Relaxed point defects in In2SiO5 (P-1)

Each is one defect in a periodic cell, named by the atoms that it adds and removes. Nearby atoms may have rearranged, and its site needn't be the most stable one. Unless it was free, the lattice is the bulk crystal's, which may come from another functional.

Si in place of one O atom (In24O59Si13, charge +6), loosely relaxed in r2SCAN:
96
Lattice="1.1067 -8.6813 6.2092 4.1474 7.9091 6.1212 -8.9009 -0.4049 6.152" pbc="T T T"
O -0.961 -1.203 2.085
O -2.903 0.298 3.185
In -0.592 2.593 3.625
O 1.076 -3.377 3.922
O -0.256 0.675 4.153
Si 1.293 0.137 4.45
O 2.162 1.519 4.679
O -3.909 -2.548 4.879
Si -2.37 -3.132 5.074
In -2.074 0.056 5.126
Si 2.95 5.216 5.098
O -2.826 2.443 5.227
O -1.413 -1.862 5.465
O -6.465 -0.785 5.685
O -0.199 3.331 5.688
In 1.789 -2.892 5.828
O 1.251 -0.819 5.769
O -2.295 -4.192 6.325
In -1.952 -6.284 6.417
O 2.872 4.253 6.39
In -4.561 1.725 6.534
O -3.597 -0.103 6.603
O -0.964 0.989 6.839
O 1.26 -7.244 7.129
Si -0.083 2.355 7.084
O -7.45 -2.942 7.31
In -7.992 -0.901 7.309
In -0.235 -0.884 7.376
O 0.348 -2.959 7.496
O 1.436 1.878 7.468
O -6.311 1.785 7.593
O -4.611 -2.347 7.698
O 0.649 6.126 7.756
Si -3.658 -1.043 7.96
Si 1.735 7.374 7.963
In -1.568 -3.601 8.185
O -2.142 -1.62 8.263
O -3.658 2.642 8.276
O 4.104 2.572 8.352
O -0.635 3.179 8.396
In 3.748 4.682 8.418
O -1.196 -5.64 8.601
O -5.838 -5.206 8.627
O 1.78 -5.036 8.622
In -4.048 4.703 8.651
In 1.893 -2.808 8.95
In -6.139 -3.023 8.97
In -0.581 5.218 9.124
O 3.364 -0.328 9.173
O -4.209 -0.142 9.199
O 0.572 -1.095 9.333
O -7.059 -1.006 9.266
In -2.952 -6.591 9.427
In 2.375 1.833 9.383
In -5.328 1.824 9.463
O 2.143 4.051 9.777
O -5.592 4.031 9.857
In -7.428 -5.888 9.988
In -2.061 2.462 9.953
O -2.398 4.584 9.989
O -1.435 0.456 10.232
O -2.425 -3.98 10.387
Si -5.355 -8.563 10.539
Si 0.022 -0.209 10.595
O -4.296 -7.291 10.817
O -5.147 -3.109 10.802
O 1.049 1.039 10.814
O 2.512 -2.896 10.908
In 4.304 -0.254 11.108
O 3.747 1.748 11.058
O -3.966 1.952 11.076
In -3.337 -0.018 11.185
Si -3.673 -3.213 11.309
O -5.039 6.135 11.484
O -2.876 -1.912 11.745
Si -1.854 -4.679 11.866
O -0.051 -1.259 11.874
O -1.29 2.957 12.032
In -1.674 5.056 12.037
O -6.684 -5.387 12.09
In 0.948 -3.146 12.167
O -3.416 -4.419 12.485
In -5.557 1.726 12.58
O -0.997 -3.71 12.841
O 2.811 -0.383 12.84
O -4.827 -0.295 12.767
O -2.092 0.642 13.032
Si -1.221 1.989 13.347
Si -6.702 -6.32 13.406
In -1.541 -1.288 13.433
O -5.711 -2.726 13.593
O 0.353 1.503 13.679
Si -4.846 -1.359 13.984
O -3.347 -1.999 14.378
O -0.636 -1.478 15.334
O -2.675 0.007 16.397

Si in place of one O atom (In24O59Si13, charge -2), loosely relaxed in r2SCAN:
96
Lattice="1.1067 -8.6813 6.2092 4.1474 7.9091 6.1212 -8.9009 -0.4049 6.152" pbc="T T T"
O -0.893 -1.206 2.044
O -2.985 0.203 3.06
In -0.742 2.863 3.907
O -0.238 0.833 4.106
Si 1.252 0.217 4.412
O 2.237 1.512 4.667
O -3.953 -2.609 4.763
Si -2.393 -3.089 4.996
In -2.138 0.172 5.028
O -2.795 2.137 4.968
Si 3.15 5.228 5.067
O -1.502 -1.76 5.289
O -6.407 -0.789 5.693
O 1.205 -0.746 5.712
In 1.852 -2.844 5.898
O 0.155 3.342 6.098
O -2.373 -4.12 6.255
O 3.147 4.21 6.347
In -2.071 -6.322 6.442
In -4.326 2.059 6.394
O -3.709 -0.009 6.558
O 1.409 -7.338 6.927
O -0.934 1.018 6.922
O 0.275 -2.917 7.244
In -7.886 -0.937 7.309
In -0.262 -0.893 7.343
Si 0.007 2.309 7.305
O -7.344 -2.977 7.407
O -6.147 1.689 7.46
O -4.669 -2.295 7.642
O 1.527 1.711 7.59
O 0.786 5.992 7.727
Si -3.708 -0.971 7.862
Si 1.757 7.314 7.911
O -2.206 -1.542 8.064
In -1.648 -3.635 8.183
O -1.319 -5.789 8.275
O -3.554 2.553 8.347
In -3.878 4.67 8.367
In 3.837 4.677 8.413
O -5.979 -5.273 8.64
O 1.963 -5.269 8.6
O -0.513 3.027 8.69
In -0.726 5.262 9.024
In -5.995 -3.096 9.071
In 1.58 -3.052 9.115
O -4.256 -0.197 9.187
O 3.477 -0.191 9.238
O -7.067 -0.989 9.272
O 0.609 -0.766 9.25
In -5.31 1.845 9.391
In 2.425 1.811 9.448
In -2.96 -6.416 9.466
O -3.446 -4.296 9.83
O -5.351 4.031 9.842
O 2.24 4.052 9.758
In -2.116 2.432 10.046
In -7.458 -5.905 10.095
O -7.782 -3.776 10.107
O -2.447 4.526 10.11
O -1.532 0.432 10.291
Si -0.592 -3.568 10.366
Si -5.323 -8.488 10.596
Si -0.004 -0.094 10.591
O -4.39 -7.167 10.83
O 0.939 1.245 10.825
O -5.218 -2.894 11.007
O 2.803 -2.775 11.013
O 3.734 1.734 11.126
O -3.983 1.76 11.094
Si -3.693 -3.517 11.243
In -3.42 -0.264 11.165
In 4.334 -0.318 11.184
O -4.79 6.118 11.524
O -2.791 -2.174 11.556
O 0.036 -0.97 11.954
In -1.668 5.032 12.014
O -6.645 -5.413 12.086
In 0.985 -3.189 12.14
O -1.382 2.893 12.122
O -3.603 -4.489 12.55
In -5.543 1.66 12.598
O 2.855 -0.455 12.772
O -4.904 -0.412 12.78
O -2.236 0.55 13.092
Si -6.572 -6.417 13.371
In -1.487 -1.352 13.432
Si -1.332 1.879 13.399
O -0.937 -3.362 13.607
O 0.203 1.395 13.71
O -5.93 -2.683 13.857
Si -4.919 -1.411 14.075
O -3.416 -2.011 14.343
O -4.755 2.152 14.526
O -0.614 -1.366 15.412
O -2.691 -0.01 16.431

Si in place of one O atom (In24O59Si13, charge +3, atomic moments summing to 0.6 μB), loosely relaxed in r2SCAN:
96
Lattice="1.1067 -8.6813 6.2092 4.1474 7.9091 6.1212 -8.9009 -0.4049 6.152" pbc="T T T"
O -0.99 -1.19 2.066
O -2.98 0.298 3.127
O -0.261 0.934 4.179
Si 1.232 0.243 4.446
O 2.195 1.559 4.695
O -3.947 -2.573 4.772
Si -2.399 -3.087 5.014
In -2.069 0.181 5.059
Si 3.07 5.263 5.101
O -2.724 2.397 5.186
O -1.489 -1.779 5.398
O -6.414 -0.766 5.685
O 1.177 -0.77 5.728
In 1.83 -2.873 5.873
O -0.611 3.349 6.205
O -2.348 -4.152 6.259
In -1.972 -6.273 6.427
O 2.97 4.258 6.369
In -4.487 1.862 6.452
O -3.614 -0.044 6.565
O 1.335 -7.311 6.942
O -0.995 0.928 7.013
In -0.272 -0.964 7.342
In -7.96 -0.922 7.305
O 0.266 -3.011 7.429
O -7.389 -2.944 7.389
Si -0.15 2.259 7.398
O -6.237 1.717 7.515
O 1.434 1.904 7.503
O 0.613 6.111 7.628
O -4.646 -2.296 7.671
Si -3.674 -0.995 7.902
Si 1.68 7.363 7.924
In -1.698 -3.619 8.177
O -2.179 -1.595 8.21
O -3.62 2.626 8.291
O 4.125 2.589 8.344
O -1.185 -5.673 8.441
In 3.795 4.711 8.418
O 1.887 -5.169 8.539
In -3.972 4.704 8.62
O -5.867 -5.241 8.661
O -0.553 3.008 8.784
In -0.679 5.213 9.007
In -6.06 -3.026 9.058
In 1.691 -2.999 9.065
O -4.243 -0.156 9.177
O 3.444 -0.194 9.161
O 0.556 -1.041 9.308
O -7.116 -0.948 9.286
In -2.954 -6.406 9.441
In -5.318 1.82 9.424
In 2.401 1.858 9.406
O -3.083 -4.186 9.722
O 2.206 4.079 9.753
In 0.42 -5.73 9.907
O -5.5 4.021 9.879
In -7.432 -5.895 10.017
O -7.789 -3.764 10.107
In -2.12 2.453 10.13
O -2.438 4.569 10.087
O -1.486 0.437 10.274
Si -5.331 -8.544 10.538
Si 0.001 -0.172 10.574
O -4.291 -7.26 10.781
O 1.024 1.083 10.802
O 2.747 -2.651 10.943
O -5.113 -3.085 10.966
Si -3.538 -3.434 11.102
In 4.311 -0.282 11.127
O -3.974 1.822 11.09
O 3.75 1.759 11.074
In -3.377 -0.199 11.152
O -2.68 -2.107 11.475
O -4.847 6.14 11.498
In 0.929 -3.05 11.9
O -0.038 -1.163 11.892
O -6.624 -5.405 12.05
In -1.653 5.077 12.032
O -1.34 2.946 12.119
Si -1.243 -4.743 12.151
O -3.073 -4.516 12.319
In -5.535 1.705 12.587
O -4.877 -0.39 12.71
O 2.826 -0.376 12.804
O -2.143 0.589 13.067
Si -6.64 -6.401 13.326
In -1.553 -1.358 13.412
Si -1.254 1.93 13.392
O -1.031 -3.608 13.459
O 0.315 1.453 13.668
O -5.9 -2.695 13.752
Si -4.923 -1.387 13.997
O -3.424 -2.05 14.265
O -0.673 -1.48 15.34
O -2.666 -0.002 16.385

Si in place of one O atom (In24O59Si13, charge +1, atomic moments summing to 0.7 μB), loosely relaxed in r2SCAN:
96
Lattice="1.1067 -8.6813 6.2092 4.1474 7.9091 6.1212 -8.9009 -0.4049 6.152" pbc="T T T"
O -0.956 -1.236 2.021
O -2.993 0.181 3.053
O -0.235 0.779 4.102
Si 1.262 0.183 4.414
O 2.248 1.477 4.672
O -3.917 -2.614 4.81
O -2.681 2.195 4.933
In -2.117 0.149 5.024
Si 3.064 5.209 5.046
Si -2.366 -3.116 5.075
O -1.459 -1.783 5.354
O 1.228 -0.803 5.711
O -6.44 -0.765 5.774
In 1.849 -2.88 5.899
O 0.044 3.118 5.94
O 3.034 4.201 6.332
O -2.303 -4.117 6.369
In -4.262 2.077 6.425
In -1.938 -6.238 6.493
O -3.698 0.017 6.546
O 1.389 -7.326 6.942
O -0.96 0.922 6.957
In -7.962 -0.951 7.321
In -0.282 -0.992 7.262
Si -0.022 2.211 7.285
O -7.393 -2.99 7.37
O 0.336 -3.006 7.403
O -6.152 1.762 7.496
O 1.517 1.702 7.597
O 0.709 5.997 7.637
O -4.678 -2.273 7.656
Si -3.71 -0.953 7.859
Si 1.706 7.296 7.867
O -2.214 -1.541 8.057
O -1.212 -5.714 8.427
In -1.636 -3.593 8.395
O -3.543 2.594 8.354
In -3.892 4.695 8.4
In 3.806 4.662 8.4
O -5.89 -5.256 8.62
O 1.871 -5.264 8.628
O -0.529 3.075 8.585
In -6.061 -3.036 9.04
In 1.699 -3.096 9.073
In -0.679 5.279 9.059
O 0.585 -0.954 9.226
O -4.227 -0.189 9.208
O 3.473 -0.189 9.205
O -7.074 -1.014 9.26
In -5.29 1.831 9.409
In 2.449 1.839 9.45
In -2.942 -6.519 9.459
O -3.296 -4.387 9.842
O -5.412 4.041 9.813
O 2.25 4.032 9.819
In 0.322 -5.878 10.048
In -2.12 2.512 10.028
In -7.409 -5.889 10.056
O -7.781 -3.786 10.106
O -1.517 0.528 10.109
O -2.431 4.591 10.107
Si -0.026 -0.043 10.42
Si -5.292 -8.448 10.707
Si -1.036 -2.634 10.79
O 1.008 1.116 10.848
O -4.347 -7.125 10.91
O -5.185 -2.951 10.967
O 2.653 -2.873 10.962
O -3.955 1.806 11.104
O 3.766 1.757 11.118
Si -3.73 -3.631 11.201
In 4.341 -0.278 11.162
In -3.346 -0.203 11.167
O -2.662 -2.302 11.369
O -4.917 6.121 11.508
O -0.409 -1.177 11.582
In -1.657 5.058 12.031
O -6.652 -5.407 12.104
In 0.897 -3.517 12.143
O -1.296 2.919 12.084
O -3.568 -4.488 12.554
In -5.542 1.658 12.582
O -4.827 -0.424 12.724
O 2.808 -0.414 12.762
O -2.142 0.574 13.02
Si -6.585 -6.414 13.384
Si -1.243 1.923 13.366
O -0.96 -3.235 13.65
In -1.465 -1.212 13.725
O 0.282 1.332 13.67
O -5.869 -2.695 13.805
Si -4.902 -1.393 14.041
O -3.391 -1.982 14.312
O -4.742 2.15 14.503
O -0.502 -1.327 15.549
O -2.643 0.005 16.416

Si in place of one O atom (In24O59Si13, charge +5, atomic moments summing to 0.6 μB), loosely relaxed in r2SCAN:
96
Lattice="1.1067 -8.6813 6.2092 4.1474 7.9091 6.1212 -8.9009 -0.4049 6.152" pbc="T T T"
O -0.972 -1.215 2.083
O -2.941 0.234 3.184
In -0.613 2.813 3.77
O 1.074 -3.365 3.925
O -0.259 0.806 4.122
Si 1.258 0.186 4.43
O 2.193 1.516 4.69
O -3.918 -2.575 4.857
Si -2.374 -3.128 5.072
In -2.023 0.087 5.098
Si 2.992 5.223 5.105
O -2.817 2.46 5.224
O -1.428 -1.847 5.446
O -6.458 -0.795 5.665
O 1.194 -0.795 5.733
In 1.775 -2.872 5.836
O -0.05 3.322 5.846
O -2.305 -4.175 6.332
In -1.961 -6.277 6.435
O 2.927 4.246 6.39
In -4.531 1.734 6.521
O -3.566 -0.1 6.585
O -0.952 0.99 6.872
O 1.298 -7.279 6.995
Si -0.033 2.325 7.171
O -7.443 -2.944 7.307
In -7.998 -0.911 7.295
In -0.244 -0.894 7.386
O 0.334 -2.961 7.476
O 1.473 1.792 7.531
O -6.298 1.755 7.563
O -4.628 -2.328 7.685
O 0.632 6.103 7.697
Si -3.65 -1.04 7.943
Si 1.716 7.347 7.946
In -1.562 -3.62 8.221
O -2.145 -1.63 8.255
O -3.654 2.626 8.286
O 4.123 2.575 8.361
In 3.749 4.68 8.424
O -0.586 3.125 8.497
O -1.24 -5.677 8.563
O -5.843 -5.19 8.629
O 1.818 -5.089 8.582
In -4.04 4.693 8.614
In -6.149 -3 8.976
In 1.826 -2.891 8.993
In -0.575 5.21 9.093
O 3.402 -0.282 9.203
O -4.206 -0.144 9.186
O 0.579 -1.08 9.334
O -7.097 -0.978 9.253
In -2.952 -6.631 9.399
In -5.337 1.829 9.446
In 2.4 1.822 9.418
O 2.161 4.045 9.784
O -5.557 4.025 9.868
In -7.417 -5.878 9.994
In -2.063 2.455 9.977
O -2.395 4.583 9.972
O -1.445 0.447 10.239
O -2.532 -3.996 10.341
Si -5.348 -8.567 10.525
Si 0.02 -0.204 10.6
O -4.286 -7.299 10.806
O -5.188 -3.036 10.827
O 1.038 1.049 10.832
O 2.581 -2.854 10.922
In 4.327 -0.241 11.137
O 3.755 1.768 11.083
O -3.966 1.938 11.075
In -3.353 -0.037 11.182
Si -3.71 -3.219 11.311
O -4.997 6.144 11.497
O -2.872 -1.929 11.732
Si -1.864 -4.647 11.809
O -0.06 -1.248 11.88
O -1.309 2.958 12.039
In -1.668 5.062 12.018
O -6.668 -5.378 12.07
In 0.916 -3.174 12.078
O -3.436 -4.422 12.472
In -5.553 1.716 12.593
O 2.814 -0.382 12.843
O -4.841 -0.316 12.775
O -1.022 -3.729 12.857
O -2.127 0.648 13.043
Si -6.69 -6.352 13.365
In -1.556 -1.284 13.427
Si -1.242 1.988 13.352
O -5.78 -2.7 13.645
O 0.32 1.477 13.665
Si -4.87 -1.361 14.013
O -3.368 -2.014 14.365
O -0.639 -1.484 15.318
O -2.661 0.013 16.369

Si in place of one O atom (In24O59Si13, charge -1, atomic moments summing to 0.6 μB), loosely relaxed in r2SCAN:
96
Lattice="1.1067 -8.6813 6.2092 4.1474 7.9091 6.1212 -8.9009 -0.4049 6.152" pbc="T T T"
O -0.897 -1.2 2.057
O -2.981 0.203 3.068
O 1.102 -3.358 3.954
O -0.235 0.859 4.111
Si 1.248 0.226 4.42
O 2.246 1.511 4.669
O -3.949 -2.602 4.775
Si -2.39 -3.085 4.994
In -2.111 0.177 5.038
O -2.748 2.172 4.952
Si 3.104 5.209 5.043
O -1.489 -1.768 5.314
O -6.437 -0.791 5.701
O 1.186 -0.75 5.72
In 1.834 -2.835 5.891
O 0.058 3.322 6.06
O -2.363 -4.138 6.239
O 3.105 4.208 6.333
In -2.049 -6.334 6.437
In -4.301 2.075 6.396
O -3.701 0.005 6.547
O 1.409 -7.316 6.93
O -0.933 0.99 6.949
O 0.307 -2.942 7.342
In -7.915 -0.927 7.311
Si -0.009 2.303 7.298
O -7.366 -2.965 7.392
In -0.256 -0.911 7.379
O -6.145 1.72 7.466
O -4.673 -2.29 7.637
O 1.521 1.729 7.576
O 0.789 5.989 7.727
Si -3.711 -0.964 7.849
Si 1.755 7.316 7.911
O -2.212 -1.549 8.053
In -1.716 -3.649 8.173
O -1.302 -5.789 8.29
O -3.536 2.554 8.347
In -3.871 4.668 8.377
In 3.823 4.682 8.396
O -5.957 -5.242 8.635
O 1.94 -5.237 8.592
O -0.509 3.034 8.682
In -0.72 5.266 9.04
In -6.028 -3.054 9.063
In 1.664 -3.099 9.082
O -4.249 -0.197 9.182
O 3.466 -0.189 9.228
O -7.078 -0.981 9.275
O 0.599 -0.947 9.327
In -5.288 1.827 9.39
In 2.432 1.837 9.437
In -2.96 -6.451 9.46
O -5.372 4.024 9.82
O 2.236 4.06 9.75
O -3.386 -4.32 9.863
In -2.098 2.425 10.045
In -7.442 -5.883 10.077
In 0.328 -5.8 10.075
O -2.448 4.527 10.106
O -1.496 0.411 10.285
Si -0.663 -3.473 10.365
Si -5.317 -8.482 10.612
Si 0.014 -0.145 10.625
O 0.979 1.179 10.802
O -4.367 -7.172 10.853
O -5.224 -2.915 10.993
O 2.714 -2.866 10.951
O -3.96 1.757 11.089
O 3.744 1.759 11.117
In -3.392 -0.267 11.159
In 4.35 -0.276 11.17
Si -3.707 -3.525 11.252
O -4.879 6.123 11.51
O -2.788 -2.189 11.551
O 0.041 -0.984 12.009
In -1.676 5.033 12.012
O -6.648 -5.39 12.084
O -1.365 2.901 12.108
In 0.935 -3.203 12.177
O -3.603 -4.487 12.564
In -5.526 1.657 12.588
O 2.862 -0.46 12.766
O -4.883 -0.412 12.77
O -2.223 0.568 13.098
Si -6.566 -6.398 13.362
Si -1.318 1.899 13.396
In -1.493 -1.329 13.474
O -0.924 -3.348 13.604
O 0.224 1.417 13.7
O -5.908 -2.679 13.832
Si -4.905 -1.401 14.069
O -3.408 -2.008 14.357
O -4.748 2.162 14.512
O -0.599 -1.361 15.431
O -2.675 0.012 16.425

Si in place of one In atom (In23O60Si13, charge +1), loosely relaxed in r2SCAN:
96
Lattice="1.1067 -8.6813 6.2092 4.1474 7.9091 6.1212 -8.9009 -0.4049 6.152" pbc="T T T"
O -0.954 -1.182 2.032
O -3.029 0.165 3.057
O 1.104 -3.321 3.964
O -0.222 0.846 4.119
Si 1.26 0.204 4.439
O 2.248 1.495 4.676
O -3.92 -2.596 4.792
O -2.693 2.177 4.928
Si 2.882 5.175 4.883
In -2.112 0.147 5.012
Si -2.364 -3.086 5.077
O -1.461 -1.765 5.435
O -6.53 -0.786 5.72
O 1.2 -0.795 5.741
In 1.876 -2.841 5.924
O -0.136 3.331 5.915
O 2.895 4.217 6.219
O -2.277 -4.097 6.362
In -4.282 2.047 6.426
In -1.986 -6.225 6.464
O -3.633 -0.02 6.609
O -0.917 0.971 6.926
O 1.385 -7.189 7.123
Si -0.044 2.33 7.216
In -7.972 -0.865 7.347
O -7.416 -2.921 7.359
In -0.263 -0.928 7.372
O 1.501 1.821 7.519
O 0.409 -2.967 7.576
O -4.659 -2.308 7.646
O -6.181 1.898 7.571
O 0.721 6.013 7.56
Si -3.67 -1.015 7.901
Si 1.69 7.316 7.852
O 2.766 -2.326 7.973
O -2.162 -1.623 8.193
O 4.131 2.616 8.325
In 3.77 4.709 8.312
O -1.197 -5.714 8.421
In -1.614 -3.63 8.43
O -3.485 2.503 8.359
In -3.863 4.615 8.401
O -5.904 -5.228 8.643
O 1.812 -4.896 8.615
O -0.504 3.075 8.601
Si 1.46 -3.039 9.015
In -0.666 5.283 9.005
In -6.065 -3.009 9.057
O -4.22 -0.241 9.227
O 3.431 -0.123 9.249
O 0.685 -1.198 9.344
O -7.073 -0.987 9.285
In -5.224 1.783 9.431
In 2.405 1.893 9.425
In -2.946 -6.483 9.477
O -5.389 3.969 9.767
O 2.253 4.093 9.803
O -3.09 -4.256 9.892
O 0.071 -3.646 9.967
In -2.017 2.396 10.041
In -7.446 -5.828 10.065
In 0.289 -5.827 10.051
O -2.396 4.518 10.066
O -1.399 0.353 10.237
O 2.422 -3.059 10.538
Si -5.349 -8.478 10.632
Si 0.085 -0.271 10.592
O 1.059 1.035 10.801
O -4.329 -7.212 10.889
O -5.148 -3.014 10.984
O -3.911 1.729 11.131
O 3.75 1.837 11.114
In -3.354 -0.283 11.2
In 4.32 -0.194 11.175
Si -3.594 -3.514 11.268
O -5.211 6.13 11.432
O -2.686 -2.181 11.567
O 0.004 -1.202 11.922
In 0.674 -3.224 12.021
In -1.684 5.046 12.004
O -6.67 -5.334 12.12
O -1.321 2.902 12.097
O -3.525 -4.516 12.551
In -5.528 1.651 12.573
O -4.954 -0.518 12.798
O 2.832 -0.359 12.78
O -2.148 0.564 13.094
Si -1.264 1.916 13.397
Si -6.599 -6.244 13.466
O -0.91 -3.364 13.534
In -1.568 -1.363 13.5
O 0.299 1.449 13.701
Si -5.005 -1.448 14.153
O -3.511 -2.099 14.358
O -0.667 -1.38 15.442
O -2.691 0.068 16.469

In in place of one O atom (In25O59Si12, charge +1), loosely relaxed in r2SCAN:
96
Lattice="1.1067 -8.6813 6.2092 4.1474 7.9091 6.1212 -8.9009 -0.4049 6.152" pbc="T T T"
O -0.889 -1.203 2.051
O -2.975 0.203 3.081
O 1.097 -3.39 3.949
In -0.875 2.75 3.856
O -0.248 0.769 4.113
Si 1.259 0.19 4.426
O 2.236 1.495 4.67
O -3.935 -2.622 4.77
O -2.708 2.202 4.941
Si -2.387 -3.122 5.017
In -2.135 0.137 5.063
O -1.483 -1.807 5.367
O 1.203 -0.779 5.735
O -6.411 -0.759 5.773
In 1.811 -2.852 5.882
O -0.004 3.117 5.881
O -2.329 -4.172 6.279
O 3.022 4.238 6.288
In -4.34 2.075 6.422
In -1.954 -6.32 6.472
O -3.726 0.028 6.548
O -0.97 0.915 6.946
O 1.346 -7.291 7.053
Si -0.037 2.218 7.243
In -0.283 -0.974 7.327
In -7.913 -0.909 7.333
O -7.38 -2.974 7.369
O 0.365 -2.967 7.426
O -4.66 -2.287 7.645
O 1.509 1.732 7.558
O -6.227 1.847 7.569
O 0.824 5.959 7.748
Si -3.723 -0.945 7.859
Si 1.767 7.31 7.925
O -2.217 -1.509 8.069
In -1.751 -3.644 8.216
O -3.531 2.561 8.325
In -3.856 4.678 8.332
O -1.23 -5.782 8.404
In 3.82 4.678 8.388
O -5.919 -5.263 8.632
O -0.536 3.058 8.56
O 1.736 -5.168 8.728
In -6.054 -3.061 9.032
In -0.716 5.262 9.015
In 1.753 -2.972 9.061
O -4.249 -0.183 9.201
O 3.461 -0.2 9.186
O -7.064 -1.014 9.283
O 0.536 -1.018 9.332
In -5.262 1.82 9.42
In 2.444 1.846 9.424
In -2.978 -6.499 9.467
O -5.332 4.03 9.787
O 2.247 4.04 9.769
O -3.385 -4.389 9.862
In -2.102 2.473 10.016
In -7.428 -5.893 10.086
O -2.431 4.562 10.076
O -1.496 0.477 10.207
In -0.873 -2.946 10.64
Si -0.004 -0.082 10.569
Si -5.313 -8.471 10.68
O 2.838 -2.739 10.846
O 1.024 1.142 10.821
O -4.371 -7.145 10.897
O -5.256 -2.951 10.969
In 4.326 -0.321 11.14
O 3.756 1.72 11.108
O -3.941 1.793 11.101
Si -3.781 -3.588 11.22
In -3.352 -0.235 11.169
Si -5.708 4.83 11.152
O -2.77 -2.264 11.427
O -4.796 6.134 11.515
O -0.184 -1.099 11.829
In -1.665 5.051 12.01
O -1.324 2.919 12.088
O -6.73 -5.377 12.18
In 1.24 -3.448 12.162
O -3.609 -4.497 12.551
In -5.532 1.663 12.57
O -4.836 -0.405 12.724
O 2.824 -0.473 12.77
O -2.172 0.579 13.052
Si -1.275 1.919 13.373
Si -6.672 -6.353 13.48
O -0.924 -3.294 13.542
In -1.432 -1.254 13.61
O 0.274 1.388 13.671
O -5.833 -2.685 13.766
Si -4.866 -1.384 14.025
O -3.363 -1.977 14.323
O -4.752 2.162 14.488
O -0.553 -1.348 15.507
O -2.669 0.007 16.463

In in place of one O atom (In25O59Si12, charge +3), loosely relaxed in r2SCAN:
96
Lattice="1.1067 -8.6813 6.2092 4.1474 7.9091 6.1212 -8.9009 -0.4049 6.152" pbc="T T T"
O -0.897 -1.18 2.075
O -2.921 0.297 3.106
O 1.075 -3.373 3.92
O -0.236 0.786 4.127
Si 1.276 0.187 4.435
O 2.216 1.517 4.673
O -3.933 -2.57 4.779
Si -2.388 -3.097 5.014
O -2.755 2.26 4.994
Si 3.073 5.204 5.027
In -2.101 0.156 5.081
O -1.477 -1.792 5.411
O -6.442 -0.769 5.721
O 1.196 -0.788 5.743
In 1.746 -2.864 5.85
O -0.125 3.363 5.939
O -2.342 -4.163 6.26
O 2.995 4.227 6.319
In -1.951 -6.287 6.432
In -4.405 1.966 6.449
O -3.638 -0.022 6.594
O -0.934 0.995 6.908
O 1.35 -7.264 7.044
Si -0.028 2.326 7.235
O -7.404 -2.952 7.33
In -7.942 -0.903 7.307
In -0.278 -0.903 7.366
O 0.254 -2.977 7.465
O -6.213 1.833 7.541
O 1.509 1.821 7.513
O -4.629 -2.321 7.655
O 0.779 6.06 7.763
Si -3.687 -0.998 7.905
Si 1.779 7.369 7.946
In -1.728 -3.618 8.183
O -2.176 -1.588 8.208
O -3.559 2.584 8.312
O -1.208 -5.668 8.411
In 3.784 4.684 8.37
In -3.919 4.677 8.465
O -5.857 -5.229 8.635
O 1.818 -5.107 8.631
O -0.536 3.076 8.599
In -6.104 -3.025 8.998
In 1.723 -2.934 8.997
In -0.691 5.244 9.029
O -4.234 -0.19 9.205
O 3.434 -0.233 9.164
O 0.584 -1.072 9.324
O -7.063 -0.993 9.273
In -2.972 -6.492 9.439
In -5.268 1.802 9.427
In 2.422 1.852 9.403
O -5.436 4.02 9.804
O 2.223 4.067 9.756
In 0.396 -5.95 9.898
O -3.083 -4.222 9.865
In -7.421 -5.882 10.02
In -2.066 2.441 10.029
O -2.432 4.556 10.057
O -1.434 0.42 10.263
Si -5.323 -8.499 10.61
Si 0.047 -0.194 10.597
O 1.059 1.07 10.807
O -4.344 -7.19 10.851
O -5.261 -3.006 10.913
O 2.65 -2.88 10.857
In 4.336 -0.266 11.112
O -3.924 1.805 11.084
O 3.766 1.754 11.078
Si -3.752 -3.437 11.176
In -3.316 -0.215 11.159
In -1.249 -4.299 11.521
O -2.738 -2.186 11.478
O -4.951 6.135 11.485
O 0.014 -1.173 11.915
In -1.658 5.056 12.004
O -6.688 -5.362 12.108
In 1.069 -3.043 12.148
O -1.307 2.933 12.073
O -3.39 -4.478 12.417
In -5.502 1.671 12.568
O -4.828 -0.399 12.708
O 2.845 -0.426 12.785
O -2.129 0.596 13.054
Si -6.635 -6.336 13.402
Si -1.24 1.943 13.364
O -0.924 -3.368 13.482
In -1.491 -1.29 13.517
O -5.856 -2.698 13.699
O 0.319 1.44 13.663
Si -4.886 -1.393 13.994
O -3.388 -2.02 14.303
O -4.75 2.165 14.486
O -0.59 -1.39 15.426
O -2.667 0.015 16.418
